Relaxed crystal structures

BaBeGeO4 (Cm), relaxed in r2SCAN:
{"group": "Cm", "cell": {"a": 8.914, "b": 5.396, "c": 5.079, "beta": 124.15}, "sites": [["Ba", "2a", 0, 0, 0], ["Be", "2a", 0.278, 0, 0.7715], ["Ge", "2a", 0.5249, 0, 0.5193], ["O", "2a", 0.3297, 0, 0.133], ["O", "2a", 0.4701, 0, 0.8003], ["O", "4b", 0.1582, 0.2416, 0.5751]]}

BaBiO3 (C2/m), relaxed in r2SCAN:
{"group": "I2/m", "cell": {"a": 6.207, "b": 6.15, "c": 8.681, "beta": 90.35}, "sites": [["Ba", "4i", 0.5064, 0, 0.2489], ["Bi", "2a", 0, 0, 0], ["Bi", "2c", 0, 0, 0.5], ["O", "4i", 0.0719, 0, 0.2606], ["O", "8j", 0.2615, 0.2577, -0.0396]]}

BaYb4O5 (R-3m), relaxed in r2SCAN:
{"group": "R-3m", "cell": {"a": 3.44, "c": 43.504}, "sites": [["Ba", "3a", 0, 0, 0], ["Yb", "6c", 0, 0, 0.1983], ["Yb", "6c", 0, 0, 0.4045], ["O", "6c", 0, 0, 0.105], ["O", "6c", 0, 0, 0.2881], ["O", "3b", 0, 0, 0.5]]}

BaYb4O5 (I4/m), relaxed in r2SCAN:
{"group": "I4/m", "cell": {"a": 7.792, "c": 4.969}, "sites": [["Ba", "2a", 0, 0, 0], ["Yb", "8h", 0.1976, 0.3972, 0], ["O", "8h", 0.3237, 0.1106, 0], ["O", "2b", 0, 0, 0.5]]}

BaYb4O5 (C2/m), relaxed in r2SCAN:
{"group": "C2/m", "cell": {"a": 11.539, "b": 3.449, "c": 8.624, "beta": 119.65}, "sites": [["Ba", "2a", 0, 0, 0], ["Yb", "4i", 0.2009, 0, 0.7927], ["Yb", "4i", 0.4009, 0, 0.5985], ["O", "4i", 0.2102, 0, 0.3254], ["O", "4i", 0.6159, 0, 0.8785], ["O", "2c", 0, 0, 0.5]]}

Hf2GeO2 (P-3m1), relaxed in r2SCAN:
{"group": "P-3m1", "cell": {"a": 3.605, "c": 6.425}, "sites": [["Ge", "1a", 0, 0, 0], ["Hf", "2d", "1/3", "2/3", 0.275], ["O", "2d", "1/3", "2/3", 0.6169]]}
